Relaxed surfaces of SrPbO3 (Pnma)

Miller indices refer to the conventional cell with roughly a = 6.0 Å, b = 8.3 Å, c = 5.9 Å. A slab's termination, or an adsorbate's site, needn't be the most stable one. Unless it was free, the lattice is the bulk crystal's, which may come from another functional.

A (121) slab (72 O, 24 Pb and 24 Sr atoms), relaxed in r2SCAN+rVV10 with the first 40 atoms held:
120
Lattice="8.3771 0 0 -0.1951 11.8091 0 0 0 32.7489" pbc="T T F"
O 7.923 4.184 13.604
O 4.731 1.725 13.715
O 3.841 7.611 13.733
O 8.132 9.877 13.815
O 2.098 11.72 14.317
Sr 1.983 8.972 14.715
Sr 6.067 8.896 14.79
O 2.188 5.253 14.876
Pb 0.098 5.835 14.898
Pb 4.286 5.835 14.898
O 6.384 6.417 14.921
Pb 0 11.74 14.898
Pb 4.189 11.74 14.898
Sr 2.505 2.774 15.007
Sr 6.589 2.698 15.082
O 6.279 11.759 15.48
O 0.441 1.793 15.981
O 4.731 4.059 16.063
O 3.841 9.945 16.081
O 0.649 7.486 16.192
O 3.832 1.215 16.557
O 8.127 4.641 16.685
O 0.445 10.564 16.668
O 4.041 6.907 16.767
O 6.384 8.751 17.269
Sr 1.976 5.927 17.742
Sr 6.269 6.002 17.667
O 6.474 2.284 17.828
Pb 0.195 2.865 17.851
Pb 4.384 2.865 17.851
O 2.293 3.447 17.873
Pb 0.098 8.77 17.851
Pb 4.286 8.77 17.851
Sr 2.303 11.537 18.034
Sr 6.596 11.613 17.959
O 2.188 8.789 18.432
O 4.532 10.633 18.934
O 0.64 1.089 19.016
O 8.127 6.976 19.034
O 4.935 4.516 19.144
O 8.198 9.894 7.943
O 4.063 1.841 7.955
O 8.204 3.938 7.995
O 4.346 7.8 8.005
O 2.132 5.697 8.378
Sr 2.09 3.099 8.708
Sr 6.128 3.03 8.866
Sr 2.166 8.766 8.865
Pb 0.073 5.683 9.027
Pb -0.07 11.602 9.026
Pb 4.3 0.138 9.051
O 6.478 0.553 9.126
Pb 4.132 6.072 9.074
Sr 6.383 8.664 9.083
O 2.104 11.209 9.158
O 6.28 5.849 9.421
O 0.209 7.613 9.942
O 3.94 4.145 10.064
O 4.62 10.129 10.112
O 0.682 1.583 10.151
O 3.445 7.229 10.731
O 0.449 4.714 10.892
O 7.979 10.59 10.906
O 4.074 1.07 10.971
O 6.41 2.927 11.341
Sr 1.991 0.058 11.837
Sr 6.281 0.124 11.79
O 6.255 8.208 11.801
Pb 0.118 2.88 11.919
Pb 4.312 2.93 11.935
Pb -0.005 8.785 11.922
Pb 4.16 8.84 11.902
Sr 6.616 5.728 12.008
O 2.076 9.405 12.03
Sr 2.288 5.677 12.203
O 2.206 2.929 12.497
O 4.542 4.772 13.005
O 8.15 1.124 13.115
O 0.406 7.039 13.092
O 4.738 10.435 13.235
O 7.925 10.074 19.514
O 4.709 7.576 19.634
O 4.075 1.661 19.657
O -0.06 3.928 19.744
O 2.275 5.771 20.252
Sr 2.193 3.023 20.546
Sr 6.242 2.973 20.741
O 2.211 11.104 20.719
Pb 0.169 5.77 20.814
Pb 4.363 5.821 20.83
Pb 0.126 11.67 20.847
Pb 4.292 11.724 20.827
O 6.603 0.493 20.948
Sr 2.49 8.642 20.911
Sr 6.577 8.577 20.959
O 6.448 5.774 21.408
O 0.407 7.631 21.778
O 4.684 9.919 21.843
O 4.033 3.986 21.857
O 1.036 1.472 22.018
O 3.8 7.117 22.598
O 8.043 10.381 22.637
O 0.541 4.555 22.685
O 4.272 1.088 22.807
O 6.579 2.851 23.328
O 6.38 8.147 23.623
O 2.182 9.3 23.591
Sr 6.475 0.036 23.666
Pb 0.349 2.628 23.675
Pb 4.408 3.017 23.721
Pb 0.181 8.562 23.698
Pb 4.356 8.908 23.723
Sr 6.73 5.671 23.883
Sr 2.12 11.743 23.883
Sr 2.391 5.601 24.041
O 2.349 3.003 24.371
O 0.136 0.9 24.743
O 4.654 4.762 24.754
O 0.418 6.859 24.794
O 4.465 10.615 24.806
